Relaxed structures: Sn(100) on HfN(110) (rock salt structure)

The metal film is strained to fit the substrate, and the learned potential PET-MAD placed it. DFT then relaxed the substrate's upper half and the film's two nearest planes, with the rest of the film rigid.

The substrate's slab alone (36 Hf and 36 N atoms), relaxed in r2SCAN+rVV10:
72
Lattice="3.1926 4.515 0 -12.7705 9.0301 0 0 0 30.6307" pbc="T T F"
Hf -0.001 0.004 5.5
Hf -6.387 4.519 5.5
Hf -3.194 4.519 5.5
Hf -0.002 4.519 5.5
Hf -9.579 9.034 5.5
Hf -6.387 9.034 5.5
N -3.194 2.262 5.567
N -0.002 2.262 5.567
N -9.579 6.777 5.567
N -6.387 6.777 5.567
N -3.194 6.777 5.567
N -9.579 11.292 5.567
Hf -1.598 2.262 6.962
Hf 1.594 2.262 6.962
N -4.79 4.52 7.036
N -1.597 4.52 7.036
N 1.595 4.52 7.036
Hf -7.983 6.777 6.962
Hf -4.791 6.777 6.962
Hf -1.598 6.777 6.962
N -11.175 9.035 7.036
N -7.983 9.035 7.036
N -4.79 9.035 7.036
Hf -7.983 11.292 6.962
Hf 0 0 8.647
N -3.193 2.257 8.647
N 0 2.257 8.647
Hf -6.385 4.515 8.647
Hf -3.193 4.515 8.647
Hf 0 4.515 8.647
N -9.578 6.772 8.647
N -6.385 6.773 8.647
N -3.193 6.772 8.647
Hf -9.578 9.03 8.647
Hf -6.385 9.03 8.647
N -9.578 11.288 8.647
Hf -1.596 2.258 10.282
Hf 1.597 2.258 10.282
N -4.789 4.516 10.25
N -1.596 4.516 10.25
N 1.597 4.516 10.25
Hf -7.981 6.773 10.282
Hf -4.788 6.773 10.282
Hf -1.596 6.773 10.282
N -11.174 9.031 10.25
N -7.981 9.031 10.25
N -4.789 9.031 10.25
Hf -7.981 11.288 10.282
N 0 2.256 11.881
Hf -3.192 4.513 11.946
Hf 0.001 4.513 11.946
Hf 3.193 4.513 11.946
N -6.385 6.771 11.881
N -3.192 6.771 11.881
N 0 6.771 11.881
Hf -9.577 9.028 11.946
Hf -6.384 9.028 11.946
Hf -3.192 9.028 11.946
N -9.578 11.286 11.881
N -6.385 11.286 11.881
N -4.788 4.515 13.344
N -1.596 4.515 13.344
N 1.597 4.515 13.344
N -11.174 9.03 13.344
N -7.981 9.03 13.344
N -4.788 9.03 13.344
Hf -1.596 2.255 13.408
Hf -7.981 6.77 13.408
Hf -4.788 6.77 13.408
Hf -1.596 6.77 13.408
Hf -11.173 11.285 13.408
Hf -7.981 11.285 13.408

The strained film alone (40 Sn atoms), relaxed in r2SCAN+rVV10:
40
Lattice="3.1926 4.515 0 -12.7705 9.0301 0 0 0 30.6307" pbc="T T F"
Sn -0.547 1.162 15.614
Sn -3.101 2.968 15.614
Sn 0.092 4.096 15.617
Sn -5.655 4.774 15.614
Sn -2.462 5.902 15.617
Sn -8.209 6.58 15.614
Sn -5.016 7.708 15.617
Sn -10.763 8.386 15.614
Sn -7.57 9.514 15.617
Sn -10.124 11.32 15.617
Sn -0.253 0.961 18.538
Sn -2.807 2.767 18.538
Sn -0.194 4.306 18.541
Sn -5.361 4.573 18.538
Sn -2.748 6.112 18.541
Sn -7.915 6.379 18.538
Sn -5.302 7.918 18.541
Sn -10.469 8.185 18.538
Sn -7.856 9.723 18.541
Sn -10.411 11.53 18.541
Sn -0.7 1.277 21.521
Sn -3.254 3.083 21.521
Sn 0.258 3.986 21.521
Sn -5.808 4.889 21.521
Sn -2.297 5.792 21.521
Sn -8.363 6.695 21.521
Sn -4.851 7.598 21.521
Sn -10.917 8.501 21.521
Sn -7.405 9.404 21.521
Sn -9.959 11.21 21.521
Sn -0.062 0.825 24.455
Sn -2.616 2.631 24.455
Sn -5.17 4.437 24.455
Sn -0.381 4.437 24.455
Sn -7.724 6.243 24.455
Sn -2.935 6.243 24.455
Sn -10.278 8.049 24.455
Sn -5.489 8.049 24.455
Sn -8.043 9.855 24.455
Sn -10.597 11.661 24.455
